Relaxed structures from a DFT study of HCl adsorbed on bare wurtzite ZnO(10-10)

They can include metastable forms and reference structures, such as a clean host or a free molecule. Learned potentials proposed many of the starting structures, and made any amorphous part.

A slab (ClHO64Zn64), relaxed in r2SCAN+rVV10 with the first 64 atoms held:
130
Lattice="12.9027 0 0 0 10.3924 0 0 0 26" pbc="T T F"
O 1.611 1.972 5
O 4.837 1.972 5
O 8.062 1.972 5
O 11.288 1.972 5
O 1.611 7.168 5
O 4.837 7.168 5
O 8.062 7.168 5
O 11.288 7.168 5
Zn 1.607 0.163 5.344
Zn 4.833 0.163 5.344
Zn 8.059 0.163 5.344
Zn 11.284 0.163 5.344
Zn 1.607 5.359 5.344
Zn 4.833 5.359 5.344
Zn 8.059 5.359 5.344
Zn 11.284 5.359 5.344
Zn 3.224 2.578 5.815
Zn 6.45 2.578 5.815
Zn 9.675 2.578 5.815
Zn 12.901 2.578 5.815
Zn 3.224 7.774 5.815
Zn 6.45 7.774 5.815
Zn 9.675 7.774 5.815
Zn 12.901 7.774 5.815
O 3.22 4.541 5.964
O 6.446 4.541 5.964
O 9.671 4.541 5.964
O 12.897 4.541 5.964
O 3.22 9.737 5.964
O 6.446 9.737 5.964
O 9.671 9.737 5.964
O 12.897 9.737 5.964
O 0.003 1.941 7.765
O 3.228 1.941 7.765
O 6.454 1.941 7.765
O 9.68 1.941 7.765
O 0.003 7.137 7.765
O 3.228 7.137 7.765
O 6.454 7.137 7.765
O 9.68 7.137 7.765
Zn -0.001 5.179 7.878
Zn 3.225 5.179 7.878
Zn 6.45 5.179 7.878
Zn 9.676 5.179 7.878
Zn -0.001 10.376 7.878
Zn 3.225 10.376 7.878
Zn 6.45 10.376 7.878
Zn 9.676 10.376 7.878
Zn 1.616 2.556 8.675
Zn 4.841 2.556 8.675
Zn 8.067 2.556 8.675
Zn 11.293 2.556 8.675
Zn 1.616 7.752 8.675
Zn 4.841 7.752 8.675
Zn 8.067 7.752 8.675
Zn 11.293 7.752 8.675
O 1.612 4.53 8.758
O 4.838 4.53 8.758
O 8.064 4.53 8.758
O 11.289 4.53 8.758
O 1.612 9.726 8.758
O 4.838 9.726 8.758
O 8.064 9.726 8.758
O 11.289 9.726 8.758
O 11.291 1.934 10.55
O 1.592 1.938 10.568
O 4.839 1.933 10.567
O 8.086 1.938 10.568
Zn 4.838 5.149 10.642
Zn 1.627 5.152 10.635
Zn 8.049 5.152 10.635
Zn 11.29 5.157 10.634
O 1.622 7.132 10.558
O 4.839 7.127 10.559
O 8.056 7.132 10.558
O 11.29 7.138 10.565
Zn 1.611 10.363 10.635
Zn 4.838 10.352 10.647
Zn 8.066 10.362 10.635
Zn 11.289 10.367 10.623
Zn 0.011 7.763 11.434
Zn 3.232 7.781 11.443
Zn 6.446 7.781 11.442
Zn 9.667 7.763 11.434
Zn 3.214 2.57 11.451
Zn 6.464 2.57 11.451
Zn 9.71 2.599 11.483
Zn 12.871 2.599 11.484
O 3.23 4.53 11.549
O 6.447 4.53 11.549
O 0.007 4.557 11.523
O 9.67 4.557 11.523
O 3.218 9.739 11.559
O 6.459 9.739 11.559
O 9.691 9.725 11.556
O 12.888 9.726 11.556
Zn 0.074 0.049 13.416
Zn 9.602 0.049 13.417
O 3.212 1.938 13.37
O 6.464 1.938 13.369
O 9.72 1.972 13.36
O 12.86 1.972 13.361
O 0.027 7.121 13.353
O 3.232 7.127 13.35
O 6.445 7.126 13.35
O 9.65 7.121 13.352
Zn 0.003 5.112 13.473
Zn 9.674 5.111 13.474
Zn 3.228 5.156 13.497
Zn 6.449 5.156 13.496
Zn 3.222 10.37 13.516
Zn 6.454 10.37 13.515
Zn 1.581 2.742 14.004
Zn 4.838 2.746 13.979
Zn 8.096 2.741 14.004
Zn 11.29 7.763 13.974
Zn 1.634 7.94 13.984
Zn 4.839 7.944 13.98
Zn 8.043 7.94 13.983
O 1.619 4.562 14.312
O 4.838 4.557 14.315
O 8.057 4.561 14.312
O 11.29 4.565 14.266
O 11.289 9.67 14.278
O 1.591 9.751 14.319
O 4.838 9.754 14.318
O 8.085 9.751 14.319
Zn 11.289 2.686 14.454
H 11.288 10.108 15.166
Cl 11.285 1.464 16.311
